Relaxed point defects in CdSiN2 (Pna21)

Each is one defect in a periodic cell, named by the atoms that it adds and removes. Nearby atoms may have rearranged, and its site needn't be the most stable one. Unless it was free, the lattice is the bulk crystal's, which may come from another functional.

Si in place of one N atom (Cd16N31Si17, charge +5), loosely relaxed in r2SCAN:
64
Lattice="-5.3797 -6.7141 5.2497 5.3797 -6.7141 5.2497 -5.3797 6.7141 5.2497" pbc="T T T"
N 0.689 -2.132 2.19
N -2.004 -1.089 2.222
Si -0.45 -1.115 2.866
N -2.878 -2.773 4.304
N -0.198 -0.533 4.405
N -0.658 -4.503 4.815
N -3.425 1.117 4.825
N 2.007 -5.606 4.852
N -3.467 -5.508 5.086
Si -2.255 -4.085 5.15
Si 0.331 -5.897 5.248
Si 2.965 -4.221 5.237
Cd -4.951 -2.459 5.199
Si -5.095 0.82 5.232
Cd -5.01 4.137 5.231
Cd 0.435 -2.559 5.289
Cd -2.361 -0.775 5.266
Si -2.43 2.478 5.259
Si -3.889 -5.051 6.761
N -2.616 -3.894 6.899
N 2.878 -3.89 6.944
N -5.233 0.501 6.939
N 0.154 -6.168 6.954
N -2.582 2.761 6.968
N 0.705 -8.919 7.442
N -1.975 -7.966 7.386
N -2.044 -1.179 7.443
N 0.628 -2.265 7.473
N -4.746 -2.222 7.459
N -7.442 -1.169 7.587
Si 2.356 -9.208 7.848
Si -0.304 -7.578 7.826
Si -0.384 -0.907 7.829
Cd -5.745 2.474 7.821
Si -3.038 -9.283 7.859
Cd 2.229 -5.857 7.853
Cd -0.41 -4.227 7.876
Si -3.077 -2.467 7.907
Si -5.742 -0.839 7.9
Cd -3.145 0.79 7.862
Cd -5.941 -4.11 7.99
Cd -2.74 -6.341 8.494
N -0.296 -7.249 9.545
N -0.226 -0.6 9.549
N -2.937 -9.569 9.564
N -8.333 -2.864 9.604
N -2.904 -2.816 9.582
N -5.601 -0.538 9.595
Si 0.264 -12.498 9.866
N -0.7 -11.172 10.086
N -0.721 -4.519 10.077
N -6.105 -4.512 10.161
N -3.388 -5.551 10.288
Cd -7.652 -0.907 10.432
Si -2.355 -4.148 10.523
Cd -4.985 -2.517 10.455
Cd -2.318 -0.832 10.479
Si -5.085 -5.854 10.571
Cd -2.173 -7.83 10.677
N -2.437 -3.851 12.234
N -5.219 -6.177 12.289
Cd -3.014 -5.904 12.823
Cd -5.844 -4.084 12.932
Si -3.087 -9.272 13.161

Si in place of one N atom (Cd16N31Si17, charge -1), loosely relaxed in r2SCAN:
64
Lattice="-5.3797 -6.7141 5.2497 5.3797 -6.7141 5.2497 -5.3797 6.7141 5.2497" pbc="T T T"
N 0.67 -2.214 2.249
N -2.011 -1.129 2.225
Si -0.332 -0.851 2.639
N -2.817 -2.823 4.297
N -0.188 -0.526 4.348
N 1.988 -5.585 4.831
N -0.631 -4.453 4.836
N -3.359 -5.505 4.921
N -3.376 1.107 4.885
Cd -5.014 -2.582 4.961
Si 3.005 -4.215 5.23
Si -5.039 -5.861 5.255
Si 0.318 -5.845 5.255
Si -2.294 -4.163 5.271
Cd 0.424 -2.502 5.266
Cd -2.301 -0.871 5.272
Si -5.066 0.832 5.256
Si -2.377 2.492 5.291
Cd -4.971 4.179 5.255
N -5.17 -6.237 6.946
N 0.213 -6.186 6.946
N 2.796 -3.903 6.936
N -2.242 -3.918 6.989
N -5.269 0.623 6.975
N -2.558 2.806 6.989
Si -4.835 -2.45 7.303
N 0.671 -8.924 7.45
N -2.036 -7.86 7.469
N 0.679 -2.224 7.492
N -1.891 -1.1 7.496
N -7.578 -1.019 7.527
Si -0.357 -7.541 7.84
Cd -3.101 -5.815 7.847
Cd -3.145 0.764 7.849
Si -3.038 -9.229 7.891
Si 2.364 -9.22 7.853
Cd 2.255 -5.913 7.881
Cd -0.256 -4.226 7.904
Si -2.758 -2.545 7.918
Si -0.242 -0.819 7.901
Si -5.916 -0.681 7.918
Cd -5.787 2.579 7.876
Cd -5.945 -4.429 7.962
N -0.243 -7.195 9.532
N -2.88 -9.526 9.595
N -8.259 -2.861 9.59
N -2.715 -2.771 9.648
N -0.098 -0.555 9.607
N -5.704 -0.451 9.629
N -0.75 -11.318 10.003
N -3.356 -5.534 10.092
N -0.645 -4.495 10.109
N -6.086 -4.545 10.226
Cd -4.946 -2.519 10.291
Cd -2.271 -7.539 10.509
Si -5.02 -5.882 10.529
Si -2.312 -4.19 10.517
Cd -7.738 -0.837 10.502
Cd -2.228 -0.767 10.485
N -5.113 -6.176 12.231
N -2.48 -3.876 12.209
Cd -5.83 -4.194 13.018
Si -3.037 -9.225 13.134
Cd -3.134 -5.756 13.183

Si in place of one N atom (Cd16N31Si17, charge +2, atomic moments summing to 0.6 μB), loosely relaxed in r2SCAN:
64
Lattice="-5.3797 -6.7141 5.2497 5.3797 -6.7141 5.2497 -5.3797 6.7141 5.2497" pbc="T T T"
N 0.688 -2.151 2.207
N -1.984 -1.095 2.2
Si -0.316 -0.78 2.624
N -2.798 -2.798 4.297
N -0.166 -0.505 4.33
N -0.637 -4.477 4.805
N 1.994 -5.585 4.852
N -3.36 -5.493 4.894
N -3.335 1.094 4.871
Si -2.297 -4.162 5.242
Si 2.996 -4.19 5.23
Cd 0.416 -2.487 5.247
Cd -2.214 -0.844 5.244
Si -4.999 0.744 5.221
Si -2.364 2.511 5.237
Cd -4.972 4.177 5.244
Si -5.027 -5.842 5.266
Si 0.325 -5.842 5.273
N 2.871 -3.847 6.94
N -5.058 0.087 6.923
N -2.56 2.819 6.946
N 0.222 -6.154 6.967
N -5.165 -6.101 6.981
N -2.334 -3.903 6.969
Si -4.616 -1.785 6.972
N 0.697 -8.92 7.466
N -2.013 -7.855 7.459
N 0.619 -2.256 7.485
N -7.686 -0.997 7.523
N -1.878 -1.046 7.511
Si 2.405 -9.18 7.846
Si -0.345 -7.533 7.817
Cd 2.31 -5.874 7.85
Si -3.032 -9.209 7.869
Cd -3.076 -5.847 7.861
Cd -5.859 -4.145 7.859
Si -2.68 -2.509 7.886
Si -0.226 -0.791 7.899
Cd -3.072 0.858 7.898
Cd -5.774 2.652 7.876
Cd -0.303 -4.248 7.952
Si -6.131 -0.735 8.085
N -0.24 -7.254 9.526
N -2.891 -9.526 9.573
N -8.275 -2.839 9.572
N -2.765 -2.814 9.581
N -0.089 -0.529 9.613
N -5.716 -0.503 9.697
N -0.735 -11.277 10.028
Cd 0.347 -9.385 9.995
N -3.336 -5.54 10.089
N -6.038 -4.466 10.103
N -0.612 -4.566 10.248
Cd -4.914 -2.51 10.431
Cd -2.307 -7.538 10.477
Si -5.009 -5.851 10.481
Si -2.305 -4.215 10.519
Cd -7.824 -0.831 10.547
Cd -2.213 -0.786 10.468
N -5.135 -6.153 12.187
N -2.441 -3.852 12.206
Cd -5.858 -4.21 12.974
Si -3.106 -9.23 13.132
Cd -3.199 -5.686 13.169

Si in place of one N atom (Cd16N31Si17, charge +4, atomic moments summing to 0.6 μB), loosely relaxed in r2SCAN:
64
Lattice="-5.3797 -6.7141 5.2497 5.3797 -6.7141 5.2497 -5.3797 6.7141 5.2497" pbc="T T T"
N 0.704 -2.13 2.171
N -1.988 -1.076 2.208
Si -0.43 -1.102 2.845
N -2.875 -2.754 4.287
N -0.187 -0.534 4.391
N -0.663 -4.486 4.82
N -3.419 1.108 4.812
N 1.995 -5.6 4.862
N -3.435 -5.505 5.039
Si -2.271 -4.068 5.143
Si 2.951 -4.203 5.219
Cd -4.941 -2.488 5.222
Si -5.089 0.816 5.229
Si -2.422 2.47 5.247
Cd -5.016 4.146 5.209
Si 0.319 -5.886 5.257
Cd 0.417 -2.542 5.32
Cd -2.349 -0.776 5.274
Si -3.796 -5.153 6.798
N 2.874 -3.871 6.932
N -2.619 -3.845 6.871
N -5.237 0.507 6.938
N 0.146 -6.168 6.961
N -2.591 2.73 6.957
N 0.736 -8.912 7.413
N -1.924 -8.046 7.393
N -4.757 -2.203 7.479
N 0.618 -2.249 7.51
N -2.047 -1.164 7.47
N -7.45 -1.153 7.599
Si -3.027 -9.308 7.847
Si 2.375 -9.199 7.832
Si -0.292 -7.594 7.828
Cd 2.225 -5.845 7.84
Cd -5.741 2.478 7.825
Cd -5.903 -4.165 7.907
Cd -0.473 -4.227 7.865
Si -3.089 -2.466 7.897
Si -0.385 -0.87 7.859
Si -5.749 -0.829 7.909
Cd -3.15 0.787 7.871
Cd -2.792 -6.435 8.516
N -2.983 -9.557 9.562
N -0.271 -7.266 9.55
N -8.327 -2.863 9.61
N -2.906 -2.835 9.575
N -5.612 -0.525 9.603
N -0.226 -0.548 9.583
Si 0.238 -12.455 10.034
N -0.749 -11.121 9.971
N -6.101 -4.519 10.122
N -0.711 -4.522 10.073
N -3.374 -5.578 10.333
Cd -5 -2.528 10.431
Si -2.35 -4.169 10.521
Cd -7.662 -0.896 10.46
Cd -2.333 -0.84 10.466
Si -5.079 -5.856 10.57
Cd -2.146 -7.843 10.694
N -2.417 -3.846 12.232
N -5.24 -6.17 12.274
Cd -3.055 -5.889 12.853
Cd -5.832 -4.083 12.931
Si -3.086 -9.263 13.17

Si in place of one Cd atom (Cd15N32Si17, charge +2), loosely relaxed in r2SCAN:
64
Lattice="-5.3797 -6.7141 5.2497 5.3797 -6.7141 5.2497 -5.3797 6.7141 5.2497" pbc="T T T"
N -2.029 -1.138 2.206
N 0.655 -2.183 2.28
Si -0.362 -0.796 2.636
N -2.919 -2.847 4.271
N -0.275 -0.383 4.335
N -3.387 -5.593 4.848
N 2.002 -5.587 4.828
N -0.706 -4.633 4.803
N -3.277 1.194 4.892
Si -5.064 -5.877 5.243
Si -2.369 -4.228 5.224
Cd -4.984 -2.554 5.205
Cd 0.376 -2.503 5.193
Si -4.992 0.835 5.239
Si 0.362 -5.945 5.268
Si 2.997 -4.196 5.253
Cd -2.299 -0.865 5.253
Si -2.324 2.631 5.292
Cd -4.983 4.195 5.267
N -5.2 -6.157 6.957
N 0.217 -6.159 6.965
N -2.49 -3.894 6.958
N 2.869 -3.894 6.97
N -5.168 0.481 6.97
N -2.494 2.86 6.996
N 0.694 -8.932 7.072
N -4.728 -2.273 7.421
N 0.668 -2.191 7.438
N -2.01 -7.849 7.482
N -2.044 -1.181 7.544
N -7.384 -1.139 7.519
Si 2.385 -9.251 7.796
Si -0.332 -7.541 7.799
Cd -3.105 -5.888 7.844
Cd -5.818 -4.202 7.836
Cd -0.39 -4.172 7.824
Cd -3.079 0.843 7.834
Cd -5.756 2.508 7.845
Si -3.039 -9.203 7.907
Cd 2.289 -5.874 7.891
Si -3.084 -2.54 7.86
Si -5.697 -0.922 7.867
Si -0.353 -0.837 7.869
N -0.087 -7.276 9.514
N -2.908 -9.516 9.615
N -8.294 -2.788 9.59
N -0.203 -0.549 9.585
N -3.202 -2.842 9.702
N -5.419 -0.889 9.72
N -0.699 -11.217 10.09
N -3.335 -5.608 10.106
N -0.684 -4.501 10.082
N -5.838 -4.101 10.22
Cd -2.215 -7.557 10.487
Si -5.009 -5.793 10.524
Si -2.359 -4.244 10.524
Si -4.824 -2.504 10.473
Cd -7.696 -0.825 10.486
Cd -2.252 -0.798 10.472
N -5.239 -6.143 12.207
N -2.466 -3.935 12.211
Si -3.045 -9.225 13.122
Cd -3.12 -5.901 13.109
Cd -5.804 -4.172 13.132

One Cd vacancy (Cd39N80Si40, charge -2), relaxed in r2SCAN:
159
Lattice="0 13.4281 0 5.3797 6.7141 -10.4993 -10.7593 6.7141 -5.2497" pbc="T T T"
N -2.503 16.257 -14.051
N -5.181 20.681 -14.057
N -5.197 13.979 -14.019
N -2.485 22.965 -14.049
N -2.019 12.29 -13.523
N -4.696 17.946 -13.548
N -2.03 19.015 -13.548
N -4.703 24.637 -13.531
Cd -0.406 22.674 -13.151
Si -3.023 10.908 -13.13
Si -5.71 12.588 -13.119
Si -0.337 12.592 -13.13
Cd -3.11 14.277 -13.138
Cd -0.44 15.964 -13.11
Si -3.029 17.628 -13.108
Si -5.698 19.31 -13.1
Si -0.362 19.316 -13.118
Cd -3.106 20.977 -13.132
Cd -5.783 22.652 -13.128
Cd -5.739 16.036 -12.992
N -2.802 17.309 -11.458
N -5.568 19.686 -11.453
N -2.876 10.61 -11.415
N 2.486 10.601 -11.415
N -5.562 12.854 -11.406
N -0.196 12.883 -11.412
N 2.465 17.317 -11.4
N -0.247 19.615 -11.407
N -0.67 8.933 -10.897
N -3.372 14.565 -10.894
N 2.016 14.563 -10.893
N -6.105 15.551 -10.879
N -0.683 15.616 -10.871
N -3.363 21.307 -10.888
N 2.004 21.284 -10.893
N -6.045 22.395 -10.877
Si -2.348 9.238 -10.496
Si 3.026 9.23 -10.493
Cd -4.962 10.902 -10.504
Cd 0.404 10.9 -10.515
Cd -7.663 12.601 -10.531
Cd -2.292 12.608 -10.518
Cd 3.099 12.589 -10.505
Si -5.062 14.259 -10.502
Si 0.336 14.255 -10.489
Si -7.725 15.922 -10.507
Si 3.015 15.944 -10.493
Si -2.391 15.971 -10.505
Cd 0.343 17.624 -10.523
Cd -7.479 19.186 -10.51
Cd -2.474 19.238 -10.514
Cd 3.075 19.307 -10.506
Si -5.052 20.984 -10.51
Si 0.316 20.969 -10.497
Si -7.732 22.653 -10.493
N 0.205 7.251 -8.78
N -7.885 9.534 -8.782
N -2.484 9.543 -8.78
N 2.911 9.531 -8.784
N -5.169 13.95 -8.783
N 0.218 13.949 -8.775
N -7.904 16.245 -8.794
N 2.885 16.239 -8.779
N -2.487 16.253 -8.78
N -5.188 20.694 -8.784
N 3.366 5.56 -8.265
N -4.706 11.213 -8.257
N 0.677 11.205 -8.273
N -7.396 12.279 -8.277
N -2.013 12.286 -8.265
N 3.372 12.271 -8.273
N 0.67 17.929 -8.273
N -7.393 18.991 -8.262
N -2.018 19.001 -8.276
N -4.686 17.956 -8.189
Cd -5.735 16.041 -8.093
Cd -3.1 7.541 -7.9
Cd 2.306 7.555 -7.886
Cd -5.791 9.238 -7.893
Cd -0.4 9.233 -7.883
Si -8.415 10.91 -7.878
Si -3.026 10.912 -7.866
Si 2.362 10.897 -7.875
Si -5.716 12.593 -7.87
Si -0.33 12.581 -7.869
Cd 2.304 14.238 -7.853
Cd -8.463 14.261 -7.904
Cd -3.1 14.271 -7.893
Cd -0.41 15.945 -7.896
Si -8.408 17.621 -7.875
Si -3.042 17.628 -7.874
Si 2.347 17.615 -7.871
Si -5.697 19.294 -7.881
Si -0.346 19.304 -7.88
Cd -8.464 20.955 -7.907
N -5.608 6.206 -6.154
N -0.221 6.174 -6.162
N -8.284 10.609 -6.169
N -2.895 10.612 -6.152
N 2.476 10.577 -6.169
N -5.586 12.891 -6.158
N -0.194 12.879 -6.155
N -8.281 17.325 -6.161
N -2.848 17.314 -6.153
N 2.475 17.309 -6.158
N -8.756 7.859 -5.654
N -8.748 14.579 -5.666
N -6.057 15.64 -5.696
N 1.985 7.843 -5.647
N -3.378 7.867 -5.644
N -6.064 8.945 -5.646
N -0.688 8.929 -5.639
N 2.047 14.535 -5.617
N -3.36 14.57 -5.644
N -0.655 15.617 -5.641
Cd 0.391 4.183 -5.275
Cd -2.307 5.885 -5.271
Si 0.316 7.544 -5.25
Si -7.748 9.238 -5.253
Cd -10.367 10.897 -5.251
Cd -4.987 10.909 -5.253
Cd 0.427 10.901 -5.258
Cd -7.681 12.601 -5.272
Cd -2.281 12.602 -5.261
Si -10.425 14.268 -5.259
Si -5.052 14.279 -5.265
Si -7.724 15.949 -5.27
Cd -10.361 17.611 -5.265
Cd -4.975 17.609 -5.333
Cd -7.672 19.316 -5.269
Si -10.434 7.558 -5.232
Si -5.062 7.564 -5.245
Si -2.365 9.237 -5.242
Si 0.364 14.244 -5.241
Si -2.336 15.939 -5.247
N -5.187 7.264 -3.53
N 0.186 7.25 -3.536
N -2.503 9.541 -3.528
N -5.187 13.969 -3.544
N 0.198 13.955 -3.527
N -2.482 16.243 -3.533
N -4.708 4.503 -3.045
N 0.665 4.505 -3.032
N -2.025 5.568 -3.023
N -4.72 11.225 -3.012
N 0.665 11.216 -3.013
N -2.024 12.284 -3.01
Cd -0.396 2.521 -2.64
Si -3.032 4.19 -2.63
Si -0.345 5.877 -2.628
Cd -3.104 7.546 -2.637
Cd -0.41 9.24 -2.647
Si -3.043 10.912 -2.613
Si -0.343 12.59 -2.611
Cd -3.108 14.261 -2.637
N -0.205 6.179 -0.92
N -0.213 12.895 -0.897
N -0.68 2.212 -0.406
N -0.685 8.928 -0.406
